Relaxed structures from a DFT study of cyclo[CH(SiI3)CHCHCHCH] adsorbed on Si-terminated TiSi(210) (axes b < c < a)

They can include metastable forms and reference structures, such as a clean host or a free molecule. Learned potentials proposed many of the starting structures, and made any amorphous part.

A slab (C5H5I3Si33Ti32), relaxed in rev-vdW-DF2 with the first 36 atoms held:
78
Lattice="10.9641 0 0 -4.5495 8.8918 0 0 0 27.5" pbc="T T F"
Si -0.157 1.901 6
Si 4.657 3.206 6
Si -2.432 6.347 6
Si 2.382 7.652 6
Ti 2.087 3.151 6.142
Ti 6.984 4.295 6.142
Ti -0.188 7.597 6.142
Ti 4.709 8.741 6.142
Ti 1.447 0.019 6.636
Ti 6.344 1.162 6.636
Ti -0.828 4.465 6.636
Ti 4.069 5.608 6.636
Si 3.774 1.107 6.778
Si 8.588 2.413 6.778
Si 1.499 5.553 6.778
Si 6.313 6.859 6.778
Si 8.401 0.67 8.426
Si 2.251 1.975 8.426
Si 6.126 5.116 8.426
Si -0.024 6.421 8.426
Ti -0.319 1.92 8.568
Ti 4.578 3.064 8.568
Ti -2.594 6.366 8.568
Ti 2.303 7.51 8.568
Ti 7.73 3.234 9.062
Ti 1.663 4.377 9.062
Ti 5.455 7.68 9.062
Ti -0.612 8.823 9.062
Si 6.182 1.181 9.204
Si -0.907 4.322 9.204
Si 3.907 5.627 9.204
Si -3.182 8.768 9.204
Si -0.155 0.744 10.852
Si 3.72 3.885 10.852
Si -2.43 5.19 10.852
Si 1.445 8.331 10.852
Ti 8.24 0.683 11.038
Ti 2.188 1.824 10.999
Ti 5.957 5.131 11.045
Ti -0.112 6.283 11.034
Ti 5.321 2.001 11.54
Ti -0.755 3.15 11.464
Ti 3.057 6.456 11.497
Ti -3.008 7.588 11.501
Si 1.519 4.378 11.589
Si 7.625 3.124 11.65
Si 5.368 7.554 11.675
Si -0.751 8.815 11.665
Ti -0.215 0.626 13.342
Si 1.235 2.702 13.279
Ti -2.476 5.09 13.335
Ti 3.545 3.884 13.395
Ti 1.337 8.334 13.352
Si 6.178 3.913 13.495
Si -0.95 7.178 13.54
Si 3.912 8.348 13.506
Ti 0.67 5.256 13.767
Ti 2.926 0.868 13.862
Ti 7.961 1.903 13.851
Ti 5.593 6.316 13.959
Si -0.878 3.221 14.138
Si 2.944 6.284 14.162
Si -3.185 7.649 14.151
Si 5.341 1.777 14.297
I 2.637 2.781 16.019
H 5.769 7.425 16.183
H 7.363 5.293 16.271
C 5.483 6.425 16.535
Si 5.494 2.466 16.617
C 6.318 5.326 16.571
I 8.13 1.874 16.688
C 4.287 6.14 17.314
C 5.671 4.269 17.407
H 3.463 6.839 17.455
C 4.4 4.898 17.857
H 6.334 3.994 18.251
I 4.85 0.897 18.5
H 3.687 4.411 18.52

A slab (C5H5I3Si33Ti32), relaxed in rev-vdW-DF2 with the first 36 atoms held:
78
Lattice="10.9641 0 0 -4.5495 8.8918 0 0 0 27.5" pbc="T T F"
Si -0.157 1.901 6
Si 4.657 3.206 6
Si -2.432 6.347 6
Si 2.382 7.652 6
Ti 2.087 3.151 6.142
Ti 6.984 4.295 6.142
Ti -0.188 7.597 6.142
Ti 4.709 8.741 6.142
Ti 1.447 0.019 6.636
Ti 6.344 1.162 6.636
Ti -0.828 4.465 6.636
Ti 4.069 5.608 6.636
Si 3.774 1.107 6.778
Si 8.588 2.413 6.778
Si 1.499 5.553 6.778
Si 6.313 6.859 6.778
Si 8.401 0.67 8.426
Si 2.251 1.975 8.426
Si 6.126 5.116 8.426
Si -0.024 6.421 8.426
Ti -0.319 1.92 8.568
Ti 4.578 3.064 8.568
Ti -2.594 6.366 8.568
Ti 2.303 7.51 8.568
Ti 7.73 3.234 9.062
Ti 1.663 4.377 9.062
Ti 5.455 7.68 9.062
Ti -0.612 8.823 9.062
Si 6.182 1.181 9.204
Si -0.907 4.322 9.204
Si 3.907 5.627 9.204
Si -3.182 8.768 9.204
Si -0.155 0.744 10.852
Si 3.72 3.885 10.852
Si -2.43 5.19 10.852
Si 1.445 8.331 10.852
Ti 8.24 0.705 11
Ti 2.167 1.827 11.035
Ti 5.963 5.121 11.035
Ti -0.11 6.288 11.04
Ti 5.329 2.01 11.518
Ti -0.747 3.145 11.529
Ti 3.048 6.438 11.468
Ti -3.006 7.59 11.494
Si 1.512 4.365 11.636
Si 5.372 7.564 11.589
Si 7.643 3.121 11.674
Si -0.765 8.827 11.678
Ti 3.613 3.916 13.339
Si 3.848 8.316 13.286
Ti -0.26 0.607 13.379
Si 1.306 2.733 13.442
Ti -2.485 5.097 13.353
Ti 1.31 8.363 13.354
Si -0.97 7.189 13.524
Si 6.199 3.912 13.551
Ti 0.721 5.341 13.844
Ti 5.589 6.351 13.755
Ti 7.907 1.867 13.884
Ti 2.902 0.858 13.95
Si 3.031 6.303 14.142
Si 5.254 1.834 14.196
Si -3.215 7.597 14.155
Si -0.899 3.279 14.274
I 9.332 0.51 16.034
Si -0.186 2.867 16.585
I 2.185 1.575 16.735
I 0.83 5.438 16.671
H -2.337 4.695 17.51
C 8.716 3.724 17.996
H 6.644 3.019 18.115
C 7.702 2.866 18.327
C -0.958 3.095 18.406
H -0.21 3.724 18.907
C 8.256 1.718 19.009
C 9.618 1.849 19.077
H 7.675 0.879 19.389
H 10.322 1.148 19.521

A slab (C5H5I3Si33Ti32), relaxed in rev-vdW-DF2 with the first 36 atoms held:
78
Lattice="10.9641 0 0 -4.5495 8.8918 0 0 0 27.5" pbc="T T F"
Si -0.157 1.901 6
Si 4.657 3.206 6
Si -2.432 6.347 6
Si 2.382 7.652 6
Ti 2.087 3.151 6.142
Ti 6.984 4.295 6.142
Ti -0.188 7.597 6.142
Ti 4.709 8.741 6.142
Ti 1.447 0.019 6.636
Ti 6.344 1.162 6.636
Ti -0.828 4.465 6.636
Ti 4.069 5.608 6.636
Si 3.774 1.107 6.778
Si 8.588 2.413 6.778
Si 1.499 5.553 6.778
Si 6.313 6.859 6.778
Si 8.401 0.67 8.426
Si 2.251 1.975 8.426
Si 6.126 5.116 8.426
Si -0.024 6.421 8.426
Ti -0.319 1.92 8.568
Ti 4.578 3.064 8.568
Ti -2.594 6.366 8.568
Ti 2.303 7.51 8.568
Ti 7.73 3.234 9.062
Ti 1.663 4.377 9.062
Ti 5.455 7.68 9.062
Ti -0.612 8.823 9.062
Si 6.182 1.181 9.204
Si -0.907 4.322 9.204
Si 3.907 5.627 9.204
Si -3.182 8.768 9.204
Si -0.155 0.744 10.852
Si 3.72 3.885 10.852
Si -2.43 5.19 10.852
Si 1.445 8.331 10.852
Ti 8.232 0.688 11.035
Ti 2.162 1.84 11.037
Ti 5.966 5.123 11.037
Ti -0.089 6.27 11.001
Ti 5.33 2.011 11.495
Ti -0.734 3.144 11.515
Ti 3.048 6.444 11.529
Ti -3.025 7.596 11.465
Si 5.358 7.564 11.637
Si -0.755 8.824 11.588
Si 7.644 3.108 11.677
Si 1.521 4.373 11.674
Ti -0.196 0.644 13.338
Si -1.034 7.148 13.287
Ti 3.611 3.9 13.354
Ti -2.487 5.067 13.352
Ti 1.272 8.331 13.383
Si 3.911 8.351 13.439
Si 6.194 3.901 13.519
Si 1.317 2.739 13.553
Ti 2.94 0.818 13.756
Ti 5.686 6.351 13.845
Ti 7.879 1.851 13.947
Ti 0.659 5.321 13.885
Si -3.148 7.668 14.139
Si 5.211 1.846 14.154
Si -0.923 3.197 14.195
Si 3.065 6.251 14.276
I 0.39 7.268 16.042
Si 3.148 7.069 16.591
I 8.039 0.858 16.726
I 5.828 6.38 16.67
H 3.382 4.268 17.552
C 2.648 4.913 18.032
H 0.865 3.645 18.173
C 1.36 4.596 18.371
C 2.892 6.331 18.422
H 3.842 6.58 18.915
C 0.754 5.725 19.04
C 1.656 6.754 19.092
H -0.265 5.748 19.424
H 1.5 7.741 19.524

A slab (C5H5I3Si33Ti32), relaxed in rev-vdW-DF2 with the first 36 atoms held:
78
Lattice="10.9641 0 0 -4.5495 8.8918 0 0 0 27.5" pbc="T T F"
Si -0.157 1.901 6
Si 4.657 3.206 6
Si -2.432 6.347 6
Si 2.382 7.652 6
Ti 2.087 3.151 6.142
Ti 6.984 4.295 6.142
Ti -0.188 7.597 6.142
Ti 4.709 8.741 6.142
Ti 1.447 0.019 6.636
Ti 6.344 1.162 6.636
Ti -0.828 4.465 6.636
Ti 4.069 5.608 6.636
Si 3.774 1.107 6.778
Si 8.588 2.413 6.778
Si 1.499 5.553 6.778
Si 6.313 6.859 6.778
Si 8.401 0.67 8.426
Si 2.251 1.975 8.426
Si 6.126 5.116 8.426
Si -0.024 6.421 8.426
Ti -0.319 1.92 8.568
Ti 4.578 3.064 8.568
Ti -2.594 6.366 8.568
Ti 2.303 7.51 8.568
Ti 7.73 3.234 9.062
Ti 1.663 4.377 9.062
Ti 5.455 7.68 9.062
Ti -0.612 8.823 9.062
Si 6.182 1.181 9.204
Si -0.907 4.322 9.204
Si 3.907 5.627 9.204
Si -3.182 8.768 9.204
Si -0.155 0.744 10.852
Si 3.72 3.885 10.852
Si -2.43 5.19 10.852
Si 1.445 8.331 10.852
Ti 8.243 0.687 10.993
Ti 5.961 5.123 11.023
Ti -0.097 6.278 11.011
Ti 2.162 1.835 11.055
Ti 5.322 1.997 11.478
Ti -0.73 3.153 11.49
Ti 3.048 6.455 11.471
Ti -3.013 7.591 11.501
Si 7.65 3.106 11.622
Si -0.759 8.81 11.606
Si 1.521 4.367 11.687
Si 5.385 7.547 11.668
Ti -2.505 5.113 13.33
Si 3.884 8.382 13.328
Ti -0.223 0.668 13.414
Ti 3.625 3.915 13.443
Si 6.234 3.879 13.398
Si -1.015 7.19 13.408
Ti 1.302 8.347 13.354
Si 1.329 2.765 13.6
Ti 2.927 0.825 13.758
Ti 7.932 1.911 13.86
Ti 0.702 5.364 13.96
Ti 5.541 6.314 13.974
Si 5.278 1.801 14.119
Si -0.911 3.351 14.09
Si 2.98 6.327 14.05
Si -3.225 7.63 14.22
H 1.223 8.106 15.439
C 1.597 7.061 15.635
H -0.495 6.347 15.989
C 0.569 6.095 16.069
I 9.373 1.084 16.16
I 4.78 4.302 16.201
Si 4.571 7.101 16.278
C 2.667 7.077 16.78
C 1.077 5.398 17.235
H 2.539 8.039 17.32
C 2.254 5.93 17.646
H 0.55 4.577 17.721
H 2.84 5.606 18.505
I 5.762 7.183 18.538

A slab (C5H5I3Si33Ti32), relaxed in rev-vdW-DF2 with the first 36 atoms held:
78
Lattice="10.9641 0 0 -4.5495 8.8918 0 0 0 27.5" pbc="T T F"
Si -0.157 1.901 6
Si 4.657 3.206 6
Si -2.432 6.347 6
Si 2.382 7.652 6
Ti 2.087 3.151 6.142
Ti 6.984 4.295 6.142
Ti -0.188 7.597 6.142
Ti 4.709 8.741 6.142
Ti 1.447 0.019 6.636
Ti 6.344 1.162 6.636
Ti -0.828 4.465 6.636
Ti 4.069 5.608 6.636
Si 3.774 1.107 6.778
Si 8.588 2.413 6.778
Si 1.499 5.553 6.778
Si 6.313 6.859 6.778
Si 8.401 0.67 8.426
Si 2.251 1.975 8.426
Si 6.126 5.116 8.426
Si -0.024 6.421 8.426
Ti -0.319 1.92 8.568
Ti 4.578 3.064 8.568
Ti -2.594 6.366 8.568
Ti 2.303 7.51 8.568
Ti 7.73 3.234 9.062
Ti 1.663 4.377 9.062
Ti 5.455 7.68 9.062
Ti -0.612 8.823 9.062
Si 6.182 1.181 9.204
Si -0.907 4.322 9.204
Si 3.907 5.627 9.204
Si -3.182 8.768 9.204
Si -0.155 0.744 10.852
Si 3.72 3.885 10.852
Si -2.43 5.19 10.852
Si 1.445 8.331 10.852
Ti 8.235 0.69 11.017
Ti 2.165 1.845 11
Ti 5.964 5.122 11.048
Ti -0.113 6.284 11.022
Ti 5.345 2.011 11.509
Ti -0.721 3.147 11.456
Ti 3.052 6.45 11.51
Ti -3.02 7.595 11.473
Si 5.356 7.566 11.606
Si -0.765 8.84 11.63
Si 7.656 3.115 11.698
Si 1.512 4.402 11.683
Ti -0.224 0.606 13.329
Ti 1.327 8.372 13.344
Si 1.333 2.692 13.382
Ti 3.616 3.913 13.37
Ti -2.45 5.093 13.439
Si -0.946 7.226 13.398
Si 3.89 8.323 13.427
Si 6.217 3.908 13.566
Ti 5.577 6.337 13.756
Ti 2.937 0.843 13.898
Ti 7.912 1.856 13.988
Si -0.914 3.113 14.016
Ti 0.592 5.189 14.045
Si -3.223 7.637 14.097
Si 5.273 1.823 14.156
Si 2.941 6.275 14.221
H 10.301 0.487 15.849
H 7.68 0.28 16.078
C 9.637 1.311 16.141
I -1.362 5.874 16.168
C 8.25 1.185 16.297
Si 0.538 3.71 16.377
I 2.503 1.63 16.566
C -0.844 2.428 17.035
C 7.78 2.276 17.132
H 6.737 2.446 17.396
C 8.852 2.993 17.579
H -0.257 1.956 17.851
H 8.822 3.821 18.282
I 1.358 4.724 18.582
